Relaxed surfaces of CaCdFeAlO5 (P212121)

Miller indices refer to the conventional cell with roughly a = 5.3 Å, b = 14.4 Å, c = 5.6 Å. A slab's termination, or an adsorbate's site, needn't be the most stable one. Unless it was free, the lattice is the bulk crystal's, which may come from another functional.

A (001) slab with OH added as an adsorbate (8 Al, 8 Ca, 8 Cd, 8 Fe, 1 H and 41 O atoms, net moment 1 μB), relaxed in r2SCAN with the first 21 atoms held:
74
Lattice="5.3631 0 0 0 14.2864 0 0 0 25.9146" pbc="T T F"
O 3.615 7.176 6.524
O 3.728 14.08 6.598
O 3.274 10.683 6.809
O 0.204 2.016 7.148
O 0.203 5.108 7.082
Cd 2.458 5.6 7.254
Al 4.884 10.695 7.316
Ca 2.623 1.527 7.366
Cd 2.473 12.535 7.541
Fe 5.19 0.147 7.628
Fe 5.101 6.926 7.616
Ca 2.482 8.787 7.637
O 0.176 9.159 7.738
O 0.255 12.144 7.836
Al 0.345 3.579 7.905
O 2.145 3.638 8.274
O 1.497 0.06 8.677
O 1.406 6.992 8.79
O 4.227 0.456 9.245
O 4.139 6.804 9.211
O 4.747 3.62 9.437
O 2.922 12.197 9.844
Al 2.983 3.62 9.855
O 3.006 9.26 9.899
Cd 5.29 8.753 10.069
Ca 5.296 12.744 10.118
Fe 2.675 7.19 10.348
Fe 2.671 14.217 10.264
Cd 0.197 1.745 10.536
O 2.465 2.145 10.636
Ca 0.167 5.575 10.551
O 2.506 5.052 10.743
Al 2.543 10.738 10.725
O 0.769 10.68 11.126
O 1.159 7.504 11.534
O 1.17 14.12 11.504
O 3.868 7.33 11.929
O 3.834 13.893 11.867
O 3.45 10.764 12.287
O 5.111 2.136 12.697
O 5.208 5.046 12.743
Al 5.214 10.677 12.7
Ca 2.797 1.555 12.831
Cd 2.911 5.4 12.911
Fe 0.01 7.178 13.147
Fe 5.318 14.238 13.082
Ca 2.594 8.729 13.264
Cd 2.583 12.69 13.334
O 0.335 12.134 13.55
Al 0.258 3.569 13.579
O 0.203 9.181 13.55
O 2.033 3.504 13.92
O 1.426 0.339 14.203
O 1.664 6.772 14.215
O 4.062 0.139 14.582
O 4.219 6.87 14.76
O 4.74 3.62 15.159
O 3.02 9.492 15.357
Al 2.925 3.548 15.487
O 2.791 12.387 15.738
Fe 2.361 0.186 15.812
Fe 2.643 6.918 15.784
Ca 5.115 12.643 15.792
Cd 5.101 8.876 15.899
Al 2.181 10.8 16.021
Cd 5.084 1.575 16.096
O 2.861 2.003 16.293
O 2.405 4.994 16.278
Ca 0.069 5.621 16.311
O 0.593 10.728 16.587
O 1.306 7.455 16.722
O 0.844 0.005 16.887
O 3.892 7.225 17.222
H 3.368 7.418 18.005

A (001) slab with O added as an adsorbate (8 Al, 8 Ca, 8 Cd, 8 Fe and 41 O atoms), relaxed in r2SCAN with the first 21 atoms held:
73
Lattice="5.3631 0 0 0 14.2864 0 0 0 25.9146" pbc="T T F"
O 3.615 7.176 6.524
O 3.728 14.08 6.598
O 3.274 10.683 6.809
O 0.204 2.016 7.148
O 0.203 5.108 7.082
Cd 2.458 5.6 7.254
Al 4.884 10.695 7.316
Ca 2.623 1.527 7.366
Cd 2.473 12.535 7.541
Fe 5.19 0.147 7.628
Fe 5.101 6.926 7.616
Ca 2.482 8.787 7.637
O 0.176 9.159 7.738
O 0.255 12.144 7.836
Al 0.345 3.579 7.905
O 2.145 3.638 8.274
O 1.497 0.06 8.677
O 1.406 6.992 8.79
O 4.227 0.456 9.245
O 4.139 6.804 9.211
O 4.747 3.62 9.437
Al 2.981 3.642 9.86
O 3.012 9.296 9.853
O 2.915 12.222 9.877
Cd 5.287 8.734 10.093
Ca 5.295 12.711 10.098
Fe 2.671 14.222 10.248
Fe 2.694 7.216 10.364
Cd 0.202 1.783 10.507
O 2.47 2.138 10.621
Ca 0.174 5.612 10.57
Al 2.541 10.725 10.728
O 2.505 5.052 10.769
O 0.769 10.714 11.133
O 1.206 7.527 11.545
O 1.147 14.122 11.484
O 3.936 7.419 11.865
O 3.796 13.913 11.937
O 3.458 10.755 12.284
O 5.137 2.069 12.712
O 5.15 4.973 12.687
Al 5.222 10.674 12.714
Ca 2.788 1.595 12.809
Cd 2.919 5.48 12.943
Fe 5.343 14.265 13.012
Fe 0.057 7.254 13.178
Cd 2.542 12.613 13.274
Ca 2.671 8.68 13.399
O 0.293 12.186 13.531
Al 0.25 3.56 13.557
O 0.289 9.23 13.588
O 2.009 3.463 13.929
O 1.442 0.303 14.186
O 1.595 6.716 14.251
O 4.13 6.907 14.576
O 4.057 0.256 14.735
O 4.721 3.596 15.142
O 3.218 9.823 15.297
Al 2.91 3.552 15.482
Fe 2.48 0.218 15.75
O 2.79 12.564 15.763
Ca 5.149 12.674 15.754
Fe 2.726 6.904 15.898
Cd 5.231 1.688 16.069
Cd 5.103 8.926 16.077
Al 2.237 10.932 16.076
Ca 0.123 5.77 16.18
O 2.827 1.965 16.277
O 2.391 4.962 16.292
O 0.653 10.85 16.622
O 1.354 7.585 16.718
O 1.051 0.082 16.786
O 3.936 7.238 17.077

A (001) slab with O2H added as an adsorbate (8 Al, 8 Ca, 8 Cd, 8 Fe, 1 H and 42 O atoms, net moment 1 μB), relaxed in r2SCAN with the first 21 atoms held:
75
Lattice="5.3631 0 0 0 14.2864 0 0 0 25.9146" pbc="T T F"
O 3.615 7.176 6.524
O 3.728 14.08 6.598
O 3.274 10.683 6.809
O 0.204 2.016 7.148
O 0.203 5.108 7.082
Cd 2.458 5.6 7.254
Al 4.884 10.695 7.316
Ca 2.623 1.527 7.366
Cd 2.473 12.535 7.541
Fe 5.19 0.147 7.628
Fe 5.101 6.926 7.616
Ca 2.482 8.787 7.637
O 0.176 9.159 7.738
O 0.255 12.144 7.836
Al 0.345 3.579 7.905
O 2.145 3.638 8.274
O 1.497 0.06 8.677
O 1.406 6.992 8.79
O 4.227 0.456 9.245
O 4.139 6.804 9.211
O 4.747 3.62 9.437
O 2.926 12.195 9.841
Al 2.983 3.622 9.857
O 3.004 9.258 9.899
Cd 5.289 8.751 10.067
Ca 5.298 12.744 10.111
Fe 2.672 7.184 10.346
Fe 2.676 14.209 10.268
Cd 0.213 1.739 10.51
O 2.469 2.147 10.638
Ca 0.158 5.576 10.566
Al 2.541 10.737 10.722
O 2.506 5.053 10.753
O 0.765 10.683 11.116
O 1.16 7.506 11.539
O 1.173 14.111 11.497
O 3.871 7.327 11.926
O 3.833 13.888 11.873
O 3.444 10.761 12.286
O 5.132 2.116 12.665
Al 5.21 10.691 12.686
Ca 2.811 1.555 12.83
O 5.207 5.041 12.766
Cd 2.905 5.422 12.933
Fe 0.011 7.199 13.15
Fe 5.326 14.241 13.076
Ca 2.595 8.722 13.264
Cd 2.588 12.682 13.343
Al 0.273 3.539 13.549
O 0.202 9.198 13.536
O 0.328 12.144 13.539
O 2.039 3.511 13.932
O 1.44 0.336 14.196
O 1.647 6.781 14.235
O 4.075 0.164 14.593
O 4.204 6.923 14.77
O 4.761 3.568 15.124
O 2.98 9.447 15.379
Al 2.961 3.562 15.486
O 2.824 12.367 15.715
Fe 2.386 0.208 15.803
Fe 2.655 6.995 15.838
Ca 5.139 12.661 15.789
Cd 5.114 8.929 15.86
Al 2.2 10.794 16.047
Cd 5.095 1.572 16.139
Ca 0.165 5.566 16.098
O 2.526 5.061 16.24
O 2.865 2.027 16.305
O 0.604 10.76 16.589
O 1.237 7.464 16.701
O 0.882 0.005 16.886
O 3.742 7.61 17.35
O 4.493 6.561 18.037
H 5.326 7.047 18.205

A (001) slab with O2H added as an adsorbate (8 Al, 8 Ca, 8 Cd, 8 Fe, 1 H and 42 O atoms, net moment 1 μB), relaxed in r2SCAN with the first 21 atoms held:
75
Lattice="5.3631 0 0 0 14.2864 0 0 0 25.9146" pbc="T T F"
O 3.615 7.176 6.524
O 3.728 14.08 6.598
O 3.274 10.683 6.809
O 0.204 2.016 7.148
O 0.203 5.108 7.082
Cd 2.458 5.6 7.254
Al 4.884 10.695 7.316
Ca 2.623 1.527 7.366
Cd 2.473 12.535 7.541
Fe 5.19 0.147 7.628
Fe 5.101 6.926 7.616
Ca 2.482 8.787 7.637
O 0.176 9.159 7.738
O 0.255 12.144 7.836
Al 0.345 3.579 7.905
O 2.145 3.638 8.274
O 1.497 0.06 8.677
O 1.406 6.992 8.79
O 4.227 0.456 9.245
O 4.139 6.804 9.211
O 4.747 3.62 9.437
O 2.922 12.197 9.84
Al 2.984 3.617 9.853
O 3.007 9.257 9.904
Cd 5.292 8.755 10.067
Ca 5.296 12.745 10.118
Fe 2.673 7.19 10.349
Fe 2.671 14.218 10.264
Cd 0.196 1.744 10.541
Ca 0.167 5.573 10.549
O 2.466 2.145 10.637
O 2.504 5.052 10.736
Al 2.544 10.74 10.723
O 0.771 10.678 11.127
O 1.15 7.502 11.529
O 1.171 14.12 11.503
O 3.857 7.322 11.946
O 3.836 13.891 11.866
O 3.451 10.767 12.283
O 5.111 2.141 12.701
O 5.207 5.047 12.745
Al 5.213 10.676 12.699
Ca 2.8 1.55 12.834
Cd 2.909 5.383 12.897
Fe 0.005 7.169 13.15
Fe 5.321 14.231 13.085
Ca 2.581 8.744 13.256
Cd 2.589 12.688 13.338
O 0.197 9.175 13.544
O 0.338 12.131 13.549
Al 0.259 3.572 13.585
O 2.036 3.502 13.919
O 1.432 0.332 14.201
O 1.678 6.773 14.193
O 4.068 0.139 14.58
O 4.249 6.856 14.805
O 4.744 3.626 15.167
O 3.03 9.511 15.338
Al 2.926 3.544 15.488
Fe 2.364 0.183 15.816
Fe 2.642 6.895 15.751
O 2.801 12.398 15.75
Ca 5.122 12.645 15.801
Cd 5.109 8.892 15.893
Al 2.199 10.808 16.032
Cd 5.084 1.575 16.102
O 2.864 1.999 16.289
O 2.396 4.985 16.278
Ca 0.075 5.589 16.379
O 0.607 10.734 16.583
O 1.302 7.451 16.721
O 0.846 0.01 16.887
O 3.846 7.251 17.187
H 2.312 7.6 18.176
O 3.245 7.452 18.469

A (001) slab with OH added as an adsorbate (8 Al, 8 Ca, 8 Cd, 8 Fe, 1 H and 41 O atoms, net moment 1 μB), relaxed in r2SCAN with the first 21 atoms held:
74
Lattice="5.3631 0 0 0 14.2864 0 0 0 25.9146" pbc="T T F"
O 3.615 7.176 6.524
O 3.728 14.08 6.598
O 3.274 10.683 6.809
O 0.204 2.016 7.148
O 0.203 5.108 7.082
Cd 2.458 5.6 7.254
Al 4.884 10.695 7.316
Ca 2.623 1.527 7.366
Cd 2.473 12.535 7.541
Fe 5.19 0.147 7.628
Fe 5.101 6.926 7.616
Ca 2.482 8.787 7.637
O 0.176 9.159 7.738
O 0.255 12.144 7.836
Al 0.345 3.579 7.905
O 2.145 3.638 8.274
O 1.497 0.06 8.677
O 1.406 6.992 8.79
O 4.227 0.456 9.245
O 4.139 6.804 9.211
O 4.747 3.62 9.437
Al 2.979 3.627 9.858
O 3.001 9.276 9.857
O 2.936 12.212 9.871
Cd 5.27 8.764 10.064
Ca 5.316 12.749 10.11
Fe 2.653 7.191 10.324
Fe 2.69 14.22 10.283
Cd 0.229 1.749 10.497
O 2.493 2.142 10.649
Ca 0.128 5.588 10.604
O 2.47 5.055 10.735
Al 2.543 10.727 10.718
O 0.767 10.713 11.112
O 1.154 7.552 11.524
O 1.193 14.12 11.517
O 3.865 7.349 11.877
O 3.844 13.909 11.925
O 3.451 10.698 12.278
O 5.212 2.039 12.665
Al 5.216 10.723 12.685
O 5.086 4.962 12.777
Ca 2.827 1.578 12.865
Cd 2.867 5.443 12.909
Fe 5.341 7.284 13.131
Fe 0.006 14.234 13.082
Ca 2.622 8.665 13.302
Cd 2.586 12.612 13.307
O 0.272 12.216 13.505
Al 0.236 3.491 13.557
O 0.271 9.277 13.578
O 2.001 3.579 13.915
O 1.49 6.707 14.168
O 1.582 0.228 14.287
O 4.119 7.107 14.639
O 4.162 0.37 14.685
O 4.697 3.406 15.125
O 3.018 12.021 15.411
Al 2.913 3.598 15.479
O 2.88 9.118 15.676
Fe 2.638 0.252 15.808
Fe 2.442 7.037 15.804
Ca 5.174 12.683 15.84
Ca 5.239 5.607 15.894
Cd 5.117 8.896 15.898
Al 2.214 10.654 16.025
Cd 0.123 1.566 16.201
O 2.888 5.181 16.211
O 2.289 2.196 16.272
O 0.622 10.756 16.573
O 0.93 7.297 16.811
O 1.384 14.057 16.864
O 3.985 0.063 17.174
H 3.524 0.084 18.019

A (001) slab with O added as an adsorbate (8 Al, 8 Ca, 8 Cd, 8 Fe and 41 O atoms), relaxed in r2SCAN with the first 21 atoms held:
73
Lattice="5.3631 0 0 0 14.2864 0 0 0 25.9146" pbc="T T F"
O 3.615 7.176 6.524
O 3.728 14.08 6.598
O 3.274 10.683 6.809
O 0.204 2.016 7.148
O 0.203 5.108 7.082
Cd 2.458 5.6 7.254
Al 4.884 10.695 7.316
Ca 2.623 1.527 7.366
Cd 2.473 12.535 7.541
Fe 5.19 0.147 7.628
Fe 5.101 6.926 7.616
Ca 2.482 8.787 7.637
O 0.176 9.159 7.738
O 0.255 12.144 7.836
Al 0.345 3.579 7.905
O 2.145 3.638 8.274
O 1.497 0.06 8.677
O 1.406 6.992 8.79
O 4.227 0.456 9.245
O 4.139 6.804 9.211
O 4.747 3.62 9.437
O 2.93 12.189 9.835
Al 2.984 3.608 9.852
O 2.988 9.241 9.9
Cd 5.274 8.787 10.057
Ca 5.321 12.767 10.135
Fe 2.651 7.18 10.316
Fe 2.702 14.203 10.298
Cd 0.224 1.719 10.519
Ca 0.146 5.554 10.55
O 2.482 2.152 10.658
O 2.482 5.064 10.7
Al 2.549 10.739 10.721
O 0.776 10.669 11.131
O 1.115 7.508 11.518
O 1.214 14.136 11.532
O 3.882 13.864 11.864
O 3.81 7.309 11.964
O 3.461 10.713 12.264
O 5.146 2.105 12.649
Al 5.207 10.718 12.704
O 5.129 5.037 12.777
Ca 2.811 1.518 12.873
Cd 2.848 5.379 12.859
Fe 5.341 7.16 13.111
Fe 0.032 14.208 13.135
Ca 2.534 8.732 13.183
Cd 2.648 12.685 13.416
O 0.192 9.201 13.549
O 0.356 12.169 13.529
Al 0.201 3.517 13.559
O 1.975 3.607 13.9
O 1.565 6.757 14.145
O 1.523 0.293 14.345
O 4.083 0.25 14.518
O 4.238 6.918 14.911
O 4.655 3.493 15.129
O 3.202 11.716 15.333
Al 2.882 3.61 15.461
O 2.889 8.938 15.61
Fe 2.578 7.024 15.75
Cd 5.167 8.872 15.79
Fe 2.733 0.301 15.918
Ca 5.2 12.672 15.915
Al 2.269 10.511 16.027
Ca 0.158 5.456 16.071
Cd 0.175 1.464 16.242
O 2.635 5.203 16.209
O 2.214 2.274 16.298
O 0.683 10.637 16.576
O 1.192 7.316 16.756
O 1.501 13.9 16.879
O 4.046 0.146 17.058

A (001) slab with O2H added as an adsorbate (8 Al, 8 Ca, 8 Cd, 8 Fe, 1 H and 42 O atoms, net moment 1 μB), relaxed in r2SCAN with the first 21 atoms held:
75
Lattice="5.3631 0 0 0 14.2864 0 0 0 25.9146" pbc="T T F"
O 3.615 7.176 6.524
O 3.728 14.08 6.598
O 3.274 10.683 6.809
O 0.204 2.016 7.148
O 0.203 5.108 7.082
Cd 2.458 5.6 7.254
Al 4.884 10.695 7.316
Ca 2.623 1.527 7.366
Cd 2.473 12.535 7.541
Fe 5.19 0.147 7.628
Fe 5.101 6.926 7.616
Ca 2.482 8.787 7.637
O 0.176 9.159 7.738
O 0.255 12.144 7.836
Al 0.345 3.579 7.905
O 2.145 3.638 8.274
O 1.497 0.06 8.677
O 1.406 6.992 8.79
O 4.227 0.456 9.245
O 4.139 6.804 9.211
O 4.747 3.62 9.437
Al 2.979 3.627 9.86
O 3.005 9.277 9.854
O 2.935 12.216 9.874
Cd 5.272 8.758 10.059
Ca 5.316 12.751 10.111
Fe 2.655 7.194 10.327
Fe 2.689 14.228 10.285
Cd 0.223 1.753 10.505
Ca 0.136 5.59 10.589
O 2.493 2.145 10.659
O 2.473 5.057 10.731
Al 2.541 10.727 10.712
O 0.763 10.703 11.092
O 1.157 7.548 11.523
O 1.189 14.132 11.517
O 3.866 7.354 11.882
O 3.839 13.917 11.926
O 3.444 10.7 12.275
O 5.213 2.042 12.684
Al 5.215 10.708 12.663
O 5.094 4.972 12.755
Ca 2.816 1.567 12.886
Cd 2.872 5.448 12.901
Fe 5.345 7.268 13.135
Fe 0.005 14.239 13.08
Ca 2.623 8.672 13.305
Cd 2.595 12.615 13.314
O 0.276 12.207 13.464
Al 0.241 3.512 13.551
O 0.264 9.269 13.566
O 2.007 3.589 13.906
O 1.505 6.711 14.167
O 1.57 0.202 14.301
O 4.143 0.338 14.706
O 4.138 7.093 14.659
O 4.708 3.434 15.118
O 3.008 12.077 15.443
Al 2.921 3.604 15.468
O 2.915 9.149 15.662
Fe 2.462 7.036 15.799
Ca 5.204 12.645 15.759
Fe 2.62 0.238 15.855
Cd 5.144 8.9 15.893
Ca 5.249 5.611 15.954
Al 2.255 10.676 16.061
Cd 0.122 1.583 16.163
O 2.307 2.179 16.228
O 2.88 5.174 16.222
O 0.648 10.753 16.564
O 0.962 7.314 16.813
O 1.318 14.047 16.866
O 3.877 0.408 17.367
O 4.307 13.416 17.929
H 5.207 13.644 18.229

A (001) slab with O2H added as an adsorbate (8 Al, 8 Ca, 8 Cd, 8 Fe, 1 H and 42 O atoms, net moment 1 μB), relaxed in r2SCAN with the first 21 atoms held:
75
Lattice="5.3631 0 0 0 14.2864 0 0 0 25.9146" pbc="T T F"
O 3.615 7.176 6.524
O 3.728 14.08 6.598
O 3.274 10.683 6.809
O 0.204 2.016 7.148
O 0.203 5.108 7.082
Cd 2.458 5.6 7.254
Al 4.884 10.695 7.316
Ca 2.623 1.527 7.366
Cd 2.473 12.535 7.541
Fe 5.19 0.147 7.628
Fe 5.101 6.926 7.616
Ca 2.482 8.787 7.637
O 0.176 9.159 7.738
O 0.255 12.144 7.836
Al 0.345 3.579 7.905
O 2.145 3.638 8.274
O 1.497 0.06 8.677
O 1.406 6.992 8.79
O 4.227 0.456 9.245
O 4.139 6.804 9.211
O 4.747 3.62 9.437
Al 2.98 3.63 9.857
O 3.003 9.279 9.855
O 2.937 12.216 9.877
Cd 5.27 8.762 10.066
Ca 5.317 12.747 10.107
Fe 2.654 7.191 10.325
Fe 2.688 14.222 10.284
Cd 0.225 1.752 10.5
O 2.492 2.144 10.648
Ca 0.132 5.59 10.599
O 2.471 5.057 10.733
Al 2.543 10.727 10.718
O 0.768 10.715 11.114
O 1.157 7.553 11.524
O 1.187 14.122 11.511
O 3.869 7.353 11.876
O 3.836 13.92 11.94
O 3.451 10.698 12.276
O 5.211 2.042 12.674
Al 5.216 10.722 12.686
O 5.088 4.961 12.764
Ca 2.829 1.593 12.859
Cd 2.872 5.447 12.907
Fe 5.343 7.277 13.137
Fe 0.009 14.234 13.08
Ca 2.622 8.664 13.3
Cd 2.583 12.602 13.306
O 0.267 12.221 13.502
Al 0.238 3.5 13.56
O 0.269 9.277 13.579
O 2.004 3.586 13.91
O 1.496 6.708 14.166
O 1.589 0.232 14.269
O 4.127 7.093 14.643
O 4.182 0.381 14.726
O 4.7 3.416 15.128
O 3.02 12.006 15.401
Al 2.913 3.606 15.476
O 2.887 9.109 15.674
Fe 2.633 0.261 15.78
Fe 2.443 7.036 15.804
Ca 5.174 12.664 15.847
Ca 5.234 5.606 15.934
Cd 5.119 8.892 15.901
Al 2.224 10.643 16.034
Cd 0.133 1.586 16.228
O 2.883 5.181 16.219
O 2.289 2.201 16.257
O 0.629 10.746 16.57
O 0.934 7.301 16.812
O 1.371 14.063 16.867
O 3.932 0.024 17.147
H 2.472 14.015 18.257
O 3.44 14.039 18.461

A (001) slab (8 Al, 8 Ca, 8 Cd, 8 Fe and 40 O atoms), relaxed in r2SCAN with the first 21 atoms held:
72
Lattice="5.3631 0 0 0 14.2864 0 0 0 25.9146" pbc="T T F"
O 3.615 7.176 6.524
O 3.728 14.08 6.598
O 3.274 10.683 6.809
O 0.204 2.016 7.148
O 0.203 5.108 7.082
Cd 2.458 5.6 7.254
Al 4.884 10.695 7.316
Ca 2.623 1.527 7.366
Cd 2.473 12.535 7.541
Fe 5.19 0.147 7.628
Fe 5.101 6.926 7.616
Ca 2.482 8.787 7.637
O 0.176 9.159 7.738
O 0.255 12.144 7.836
Al 0.345 3.579 7.905
O 2.145 3.638 8.274
O 1.497 0.06 8.677
O 1.406 6.992 8.79
O 4.227 0.456 9.245
O 4.139 6.804 9.211
O 4.747 3.62 9.437
Al 2.982 3.624 9.856
O 3.012 9.267 9.891
O 2.939 12.196 9.858
Cd 5.287 8.76 10.059
Ca 5.308 12.744 10.106
Fe 2.664 7.195 10.34
Fe 2.682 14.206 10.274
Cd 0.22 1.741 10.507
O 2.478 2.148 10.646
Ca 0.147 5.583 10.581
O 2.486 5.051 10.744
Al 2.55 10.732 10.735
O 0.769 10.699 11.108
O 1.153 7.537 11.524
O 1.177 14.111 11.495
O 3.86 7.322 11.919
O 3.833 13.896 11.893
O 3.451 10.733 12.309
O 5.167 2.093 12.671
Al 5.231 10.701 12.682
Ca 2.831 1.564 12.837
O 5.159 4.996 12.773
Cd 2.9 5.407 12.91
Fe 0.001 7.232 13.14
Fe 5.348 14.237 13.076
Ca 2.629 8.687 13.313
Cd 2.606 12.673 13.359
O 0.331 12.168 13.524
Al 0.301 3.519 13.559
O 0.259 9.239 13.56
O 2.066 3.525 13.98
O 1.455 0.346 14.205
O 1.543 6.692 14.174
O 4.086 0.152 14.628
O 4.175 7.092 14.731
O 4.828 3.5 15.14
Al 3.029 3.566 15.511
O 2.934 9.28 15.59
O 2.858 12.265 15.675
Fe 2.421 0.223 15.8
Fe 2.51 7.003 15.791
Ca 5.164 12.643 15.779
Cd 5.153 8.894 15.881
Ca 5.307 5.619 16.024
Al 2.202 10.734 16.104
Cd 5.141 1.543 16.163
O 2.884 2.039 16.336
O 2.895 5.133 16.261
O 0.591 10.746 16.61
O 1.043 7.346 16.818
O 0.936 14.253 16.892
